Relaxed structures: Cmc21 K2Se3(010) on P-4m2 Ga2AsP(001) [zincblende (100)]

1 cell of K2Se3(010) on 4 of Ga2AsP(001), with [100] along [010]; the film is strained by +3.2% and +2.6% in the plane and −1.9% along its normal. The learned potential PET-MAD placed the film on the substrate, for up to three pairs of terminations. DFT then relaxed up to 6 Å on each side of the interface, with the rest of the substrate held and the rest of the film rigid, and the same atoms of each slab alone.

The interface (16 As, 32 Ga, 20 K, 16 P and 30 Se atoms), relaxed in r2SCAN+rVV10:
114
Lattice="0 7.8245 0 -7.8245 0 0 0 0 60.48" pbc="T T F"
Ga -5.868 0.003 6.981
Ga -1.956 3.915 6.981
As -3.592 0.006 7.094
As -0.322 0.004 7.1
As -7.504 3.918 7.094
As -4.234 3.916 7.1
Ga -3.911 1.96 8.626
Ga -0.001 1.961 8.622
Ga -7.823 5.872 8.626
Ga -3.913 5.873 8.622
P -5.869 1.95 9.999
P -1.954 1.963 9.999
P -5.866 5.875 9.999
P -1.957 5.862 9.999
Ga -5.868 0 11.33
Ga -1.956 0 11.33
Ga -5.868 3.912 11.33
Ga -1.956 3.912 11.33
As -3.912 0 12.769
As 0 0 12.769
As -3.912 3.912 12.769
As 0 3.912 12.769
Ga -3.912 1.956 14.208
Ga 0 1.956 14.208
Ga -3.912 5.868 14.208
Ga 0 5.868 14.208
P -5.868 1.956 15.55
P -1.956 1.956 15.55
P -5.868 5.868 15.55
P -1.956 5.868 15.55
Ga -5.868 0 16.891
Ga -1.956 0 16.891
Ga -5.868 3.912 16.891
Ga -1.956 3.912 16.891
As -3.912 0 18.33
As 0 0 18.33
As -3.912 3.912 18.33
As 0 3.912 18.33
Ga -3.912 1.956 19.769
Ga 0 1.956 19.769
Ga -3.912 5.868 19.769
Ga 0 5.868 19.769
P -5.868 1.956 21.111
P -1.956 1.956 21.111
P -5.868 5.868 21.111
P -1.956 5.868 21.111
Ga -1.944 0.016 22.449
Ga -5.87 3.903 22.44
Ga -5.867 0.009 22.471
Ga -1.969 3.897 22.452
As -0.007 0.023 23.918
As -3.935 3.844 23.881
As -7.823 3.936 23.885
As -3.889 7.807 23.884
Ga -3.87 5.81 25.271
Ga -3.855 1.903 25.374
Ga -0.112 2.01 25.353
Ga -7.779 5.864 25.363
P -5.762 6.251 26.561
P -5.93 2.143 26.74
P -1.981 5.617 26.719
P -2.005 2.152 26.811
Ga -1.633 7.788 27.195
Ga -5.818 4.321 27.69
Se -6.293 1.33 28.904
Se -0.012 7.343 28.926
K -1.103 3.091 29.818
K -3.602 6.744 29.764
Se -5.724 4.402 29.988
K -7.29 6.374 32.027
K -4.878 2.38 32.08
Se -2.267 0.465 32.597
Se -2.274 4.546 32.636
Se -3.678 6.425 33.1
Se -7.634 2.478 33.95
Se -6.231 0.597 34.471
Se -6.231 4.346 34.473
K -3.309 2.472 35.093
K -1.08 6.384 35.304
K -4.992 6.384 36.92
K -7.22 2.471 37.131
Se -2.319 0.598 37.754
Se -2.319 4.347 37.753
Se -3.722 2.473 38.274
Se -7.632 6.384 39.032
Se -6.231 0.434 39.556
Se -6.231 4.509 39.554
K -3.309 6.384 40.177
K -1.08 2.472 40.388
K -4.992 2.472 42.004
K -7.22 6.383 42.214
Se -2.319 0.435 42.836
Se -2.319 4.51 42.837
Se -3.722 6.385 43.358
Se -7.632 2.472 44.115
Se -6.231 0.597 44.638
Se -6.231 4.346 44.639
K -3.309 2.472 45.26
K -1.08 6.384 45.471
K -4.992 6.384 47.087
K -7.22 2.471 47.297
Se -2.319 0.598 47.921
Se -2.319 4.347 47.919
Se -3.722 2.473 48.441
Se -7.621 6.385 49.254
Se -6.251 0.446 49.822
Se -6.244 4.501 49.813
K -3.304 6.385 50.308
K -1.071 2.481 50.419
K -4.706 2.472 52.019
K -7.391 6.384 52.504
Se -2.255 0.493 52.854
Se -2.268 4.458 52.876
Se -3.461 6.394 53.522

The strained slab of Cmc21 K2Se3(010) alone (20 K and 30 Se atoms), relaxed in r2SCAN+rVV10:
50
Lattice="0 7.8245 0 -7.8245 0 0 0 0 38.4" pbc="T T F"
Se -7.271 6.408 6.804
Se -6.15 0.518 7.608
Se -6.162 4.462 7.599
K -3.516 6.398 7.863
K -0.794 2.484 8.357
K -4.985 2.493 9.947
K -7.258 6.4 10.036
Se -2.329 0.451 10.614
Se -2.326 4.525 10.616
Se -3.717 6.4 11.131
Se -7.64 2.486 11.965
Se -6.243 0.612 12.48
Se -6.243 4.361 12.482
K -3.321 2.487 13.102
K -1.092 6.399 13.313
K -5.004 6.399 14.929
K -7.232 2.486 15.14
Se -2.331 0.613 15.763
Se -2.331 4.362 15.762
Se -3.734 2.487 16.283
Se -7.644 6.399 17.041
Se -6.243 0.449 17.565
Se -6.243 4.524 17.563
K -3.321 6.399 18.186
K -1.092 2.487 18.396
K -5.004 2.487 20.012
K -7.232 6.398 20.223
Se -2.331 0.45 20.845
Se -2.331 4.525 20.846
Se -3.734 6.4 21.366
Se -7.644 2.487 22.124
Se -6.243 0.612 22.646
Se -6.243 4.361 22.648
K -3.321 2.487 23.269
K -1.092 6.399 23.48
K -5.004 6.399 25.096
K -7.232 2.486 25.306
Se -2.331 0.613 25.929
Se -2.331 4.362 25.928
Se -3.734 2.487 26.45
Se -7.633 6.4 27.263
Se -6.263 0.461 27.831
Se -6.256 4.515 27.822
K -3.316 6.399 28.316
K -1.083 2.495 28.428
K -4.718 2.487 30.027
K -7.403 6.399 30.513
Se -2.267 0.508 30.863
Se -2.28 4.473 30.884
Se -3.473 6.409 31.531

The interface (16 As, 32 Ga, 20 K, 16 P and 30 Se atoms), relaxed in r2SCAN+rVV10:
114
Lattice="0 7.8245 0 -7.8245 0 0 0 0 60.48" pbc="T T F"
Ga -5.868 0.003 7.245
Ga -1.956 3.915 7.245
As -3.592 0.006 7.359
As -0.322 0.004 7.364
As -7.504 3.918 7.359
As -4.234 3.916 7.364
Ga -3.911 1.96 8.89
Ga -0.001 1.961 8.887
Ga -7.823 5.872 8.89
Ga -3.913 5.873 8.887
P -5.869 1.95 10.264
P -1.954 1.963 10.264
P -5.866 5.875 10.264
P -1.957 5.862 10.264
Ga -5.868 0 11.595
Ga -1.956 0 11.595
Ga -5.868 3.912 11.595
Ga -1.956 3.912 11.595
As -3.912 0 13.034
As 0 0 13.034
As -3.912 3.912 13.034
As 0 3.912 13.034
Ga -3.912 1.956 14.473
Ga 0 1.956 14.473
Ga -3.912 5.868 14.473
Ga 0 5.868 14.473
P -5.868 1.956 15.814
P -1.956 1.956 15.814
P -5.868 5.868 15.814
P -1.956 5.868 15.814
Ga -5.868 0 17.156
Ga -1.956 0 17.156
Ga -5.868 3.912 17.156
Ga -1.956 3.912 17.156
As -3.912 0 18.595
As 0 0 18.595
As -3.912 3.912 18.595
As 0 3.912 18.595
Ga -3.912 1.956 20.034
Ga 0 1.956 20.034
Ga -3.912 5.868 20.034
Ga 0 5.868 20.034
P -5.868 1.956 21.375
P -1.956 1.956 21.375
P -5.868 5.868 21.375
P -1.956 5.868 21.375
Ga -5.857 0.002 22.721
Ga -5.852 3.912 22.723
Ga -1.966 3.919 22.718
Ga -1.961 7.815 22.729
As 0.001 3.921 24.146
As -3.903 3.927 24.171
As -7.814 7.812 24.157
As -3.915 7.815 24.173
Ga -3.901 1.961 25.598
Ga -0.013 1.966 25.579
Ga -7.785 5.854 25.622
Ga -3.914 5.871 25.646
P -5.877 1.741 26.925
P -1.961 2.14 27.021
P -1.93 5.746 26.989
P -5.864 5.978 27.088
Ga -1.451 0.03 27.636
Ga -6.156 3.819 27.726
K -4.505 0.203 29.201
K -2.462 4.081 29.498
Se -7.784 7.707 29.639
Se -6.88 3.751 30.171
Se -0.48 1.871 30.817
Se -4.433 5.958 31.757
Se -3.345 0.199 32.281
Se -3.077 4.195 32.566
K -0.306 6.189 32.697
K -5.786 2.303 33.115
K -1.956 2.192 34.712
K -4.184 6.103 34.923
Se -7.107 0.154 35.545
Se -7.107 4.23 35.546
Se -0.685 6.105 36.067
Se -4.595 2.192 36.824
Se -3.194 0.317 37.346
Se -3.194 4.066 37.348
K -0.273 2.192 37.969
K -5.868 6.104 38.18
K -1.956 6.104 39.796
K -4.184 2.191 40.006
Se -7.107 0.318 40.63
Se -7.107 4.067 40.628
Se -0.685 2.192 41.15
Se -4.595 6.104 41.907
Se -3.194 0.154 42.431
Se -3.194 4.229 42.43
K -0.273 6.104 43.052
K -5.868 2.192 43.263
K -1.956 2.192 44.879
K -4.184 6.103 45.089
Se -7.107 0.154 45.712
Se -7.107 4.23 45.713
Se -0.685 6.105 46.233
Se -4.595 2.192 46.991
Se -3.194 0.317 47.513
Se -3.194 4.066 47.514
K -0.273 2.192 48.135
K -5.868 6.104 48.346
K -1.997 6.109 49.912
K -4.102 2.191 50.131
Se -7.113 4.085 50.848
Se -7.11 0.303 50.857
Se -0.678 2.195 51.357
Se -4.565 6.115 52.116
Se -3.18 0.167 52.627
Se -3.187 4.227 52.611
K -5.669 2.193 53.213
K -0.532 6.102 53.155

The strained slab of Cmc21 K2Se3(010) alone (20 K and 30 Se atoms), relaxed in r2SCAN+rVV10:
50
Lattice="0 7.8245 0 -7.8245 0 0 0 0 38.4" pbc="T T F"
K -1.714 6.114 7.535
K -4.363 2.198 7.59
Se -7.025 0.324 8.118
Se -7.022 4.081 8.115
Se -0.605 2.204 8.58
Se -4.552 6.112 9.411
Se -3.133 0.167 9.907
Se -3.131 4.233 9.904
K -0.128 6.113 10.584
K -5.858 2.205 10.788
K -1.891 2.2 12.386
K -4.12 6.112 12.596
Se -7.043 0.163 13.219
Se -7.043 4.238 13.22
Se -0.621 6.113 13.74
Se -4.531 2.2 14.498
Se -3.13 0.325 15.02
Se -3.13 4.074 15.021
K -0.208 2.2 15.642
K -5.804 6.113 15.853
K -1.891 6.113 17.469
K -4.12 2.199 17.68
Se -7.043 0.326 18.303
Se -7.043 4.075 18.302
Se -0.621 2.201 18.823
Se -4.531 6.112 19.581
Se -3.13 0.162 20.105
Se -3.13 4.237 20.103
K -0.208 6.112 20.725
K -5.804 2.2 20.936
K -1.891 2.2 22.552
K -4.12 6.112 22.763
Se -7.043 0.163 23.385
Se -7.043 4.238 23.386
Se -0.621 6.113 23.906
Se -4.531 2.2 24.664
Se -3.13 0.325 25.186
Se -3.13 4.074 25.188
K -0.208 2.2 25.808
K -5.804 6.113 26.019
K -1.933 6.117 27.586
K -4.038 2.2 27.804
Se -7.046 0.312 28.531
Se -7.049 4.093 28.521
Se -0.614 2.203 29.03
Se -4.501 6.123 29.789
Se -3.116 0.176 30.301
Se -3.123 4.236 30.284
K -0.468 6.111 30.828
K -5.605 2.202 30.886

The interface (16 As, 32 Ga, 20 K, 16 P and 30 Se atoms), relaxed in r2SCAN+rVV10:
114
Lattice="0 7.8245 0 -7.8245 0 0 0 0 60.48" pbc="T T F"
Ga -3.915 1.956 6.938
Ga -0.003 5.868 6.938
P -6.097 1.96 7.055
P -1.734 1.958 7.053
P -5.646 5.87 7.053
P -2.185 5.872 7.055
Ga -5.87 0.002 8.481
Ga -1.961 0.001 8.484
Ga -5.873 3.914 8.484
Ga -1.958 3.914 8.481
As -0.003 0.003 9.944
As -3.916 3.915 9.944
As -0.002 3.91 9.945
As -3.914 7.822 9.945
Ga -3.912 1.956 11.369
Ga 0 1.956 11.369
Ga -3.912 5.868 11.369
Ga 0 5.868 11.369
P -5.868 1.956 12.71
P -1.956 1.956 12.71
P -5.868 5.868 12.71
P -1.956 5.868 12.71
Ga -5.868 0 14.052
Ga -1.956 0 14.052
Ga -5.868 3.912 14.052
Ga -1.956 3.912 14.052
As -3.912 0 15.491
As 0 0 15.491
As -3.912 3.912 15.491
As 0 3.912 15.491
Ga -3.912 1.956 16.93
Ga 0 1.956 16.93
Ga -3.912 5.868 16.93
Ga 0 5.868 16.93
P -5.868 1.956 18.271
P -1.956 1.956 18.271
P -5.868 5.868 18.271
P -1.956 5.868 18.271
Ga -5.868 0 19.613
Ga -1.956 0 19.613
Ga -5.868 3.912 19.613
Ga -1.956 3.912 19.613
As -3.912 0 21.052
As 0 0 21.052
As -3.912 3.912 21.052
As 0 3.912 21.052
Ga -3.926 1.943 22.498
Ga -0.008 1.945 22.476
Ga -3.893 5.884 22.477
Ga 0.001 5.877 22.51
P -5.904 1.886 23.827
P -1.949 1.972 23.829
P -5.832 5.845 23.812
P -1.971 5.891 23.853
Ga -5.844 3.857 25.117
Ga -2.061 0.041 25.197
Ga -1.916 3.908 25.206
Ga -5.775 7.753 25.205
As -7.732 4.436 26.501
As -0.044 0.176 26.67
As -3.946 3.542 26.657
As -3.95 0.256 26.761
Ga -3.575 5.795 27.174
Ga -7.683 2.42 27.666
Se -2.025 5.386 28.981
Se -0.585 7.275 29.002
K -3.067 1.594 29.668
K -5.616 5.084 29.8
Se -7.415 2.461 29.948
K -6.783 0.456 32.142
K -1.322 4.413 32.068
Se -4.171 6.331 32.636
Se -4.142 2.58 32.692
Se -5.564 4.454 33.135
Se -1.705 0.518 34
Se -0.298 2.388 34.52
Se -0.298 6.463 34.519
K -5.201 0.513 35.141
K -2.972 4.426 35.352
K -6.884 4.426 36.968
K -1.288 0.512 37.178
Se -4.211 2.388 37.801
Se -4.211 6.464 37.802
Se -5.614 0.514 38.322
Se -1.699 4.426 39.08
Se -0.298 2.55 39.602
Se -0.298 6.3 39.603
K -5.201 4.425 40.224
K -2.972 0.513 40.435
K -6.884 0.513 42.051
K -1.288 4.425 42.262
Se -4.211 2.551 42.885
Se -4.211 6.301 42.884
Se -5.614 4.426 43.405
Se -1.699 0.513 44.163
Se -0.298 2.388 44.687
Se -0.298 6.463 44.685
K -5.201 0.513 45.307
K -2.972 4.426 45.518
K -6.884 4.426 47.134
K -1.288 0.512 47.345
Se -4.211 2.388 47.967
Se -4.211 6.464 47.968
Se -5.614 0.514 48.488
Se -1.688 4.427 49.302
Se -0.311 2.542 49.86
Se -0.318 6.312 49.87
K -5.196 4.426 50.355
K -2.963 0.522 50.467
K -6.598 0.514 52.066
K -1.459 4.425 52.552
Se -4.16 2.499 52.923
Se -4.147 6.359 52.902
Se -5.353 4.436 53.57
